Relaxed surfaces of FeBe2 (P63/mmc)

Miller indices refer to the conventional cell with roughly a = 4.2 Å, c = 6.8 Å. A slab's termination, or an adsorbate's site, needn't be the most stable one. Unless it was free, the lattice is the bulk crystal's, which may come from another functional.

A (11-20) slab (32 Be and 16 Fe atoms, net moment 30.4 μB), relaxed in RPBE:
48
Lattice="6.8582 0 0 0 7.3012 0 0 0 22.5237" pbc="T T F"
Be 5.144 0.418 7.149
Be 1.715 6.883 7.149
Be 5.144 2.382 8.086
Be 0 3.651 8.125
Be 3.429 3.651 8.125
Be 1.715 4.92 8.086
Fe 0.378 1.188 8.177
Fe 3.051 1.188 8.177
Fe 3.807 6.113 8.177
Fe 6.48 6.113 8.177
Be 1.715 3.015 9.105
Be 5.144 4.286 9.105
Be 5.144 0.629 9.179
Be 1.715 6.672 9.179
Be 1.715 1.25 10.229
Fe 3.857 2.438 10.187
Fe 6.431 2.438 10.187
Fe 0.427 4.863 10.187
Fe 3.002 4.863 10.187
Be 5.144 6.051 10.229
Be 0 0 10.27
Be 3.429 0 10.27
Be 1.715 3.041 11.198
Be 5.144 4.26 11.198
Be 5.144 0.609 11.326
Be 1.715 6.692 11.326
Fe 0.427 1.212 12.337
Fe 3.002 1.212 12.337
Be 5.144 2.401 12.295
Be 0 3.651 12.254
Be 3.429 3.651 12.254
Be 1.715 4.9 12.295
Fe 3.857 6.089 12.337
Fe 6.431 6.089 12.337
Be 1.715 3.022 13.345
Be 5.144 4.279 13.345
Be 5.144 0.635 13.419
Be 1.715 6.666 13.419
Fe 3.807 2.463 14.347
Fe 6.48 2.463 14.347
Fe 0.378 4.839 14.347
Fe 3.051 4.839 14.347
Be 0 0 14.398
Be 3.429 0 14.398
Be 1.715 1.269 14.438
Be 5.144 6.032 14.438
Be 1.715 3.233 15.375
Be 5.144 4.068 15.375

A (11-20) slab with N added as an adsorbate (32 Be, 16 Fe and 1 N atoms, net moment 30.9 μB), relaxed in RPBE with the first 26 atoms held:
49
Lattice="6.8582 0 0 0 7.3012 0 0 0 22.5237" pbc="T T F"
Be 5.144 0.418 5.899
Be 1.715 6.883 5.899
Be 5.144 2.382 6.836
Be 1.715 4.92 6.836
Fe 0.378 1.188 6.927
Fe 3.051 1.188 6.927
Be 0 3.651 6.875
Be 3.429 3.651 6.875
Fe 3.807 6.113 6.927
Fe 6.48 6.113 6.927
Be 5.144 0.629 7.929
Be 1.715 3.015 7.855
Be 5.144 4.286 7.855
Be 1.715 6.672 7.929
Fe 3.857 2.438 8.937
Fe 6.431 2.438 8.937
Fe 0.427 4.863 8.937
Fe 3.002 4.863 8.937
Be 0 0 9.02
Be 3.429 0 9.02
Be 1.715 1.25 8.979
Be 5.144 6.051 8.979
Be 1.715 3.041 9.948
Be 5.144 4.26 9.948
Be 5.144 0.609 10.076
Be 1.715 6.692 10.076
Be 5.142 2.402 11.047
Be 0 3.651 11.033
Be 3.429 3.651 11.009
Be 1.717 4.899 11.047
Fe 0.428 1.216 11.076
Fe 3.002 1.216 11.088
Fe 3.856 6.085 11.088
Fe 6.43 6.085 11.076
Be 1.723 3.038 12.141
Be 5.135 4.264 12.141
Be 5.135 0.64 12.162
Be 1.723 6.661 12.162
Be 0 0 13.12
Fe 6.482 2.399 13.091
Fe 3.791 2.465 13.115
Fe 3.067 4.837 13.115
Fe 0.377 4.903 13.091
Be 3.429 0 13.151
Be 1.731 1.263 13.155
Be 5.128 6.038 13.156
Be 1.517 3.215 14.269
Be 5.342 4.087 14.269
N 0 3.651 14.522
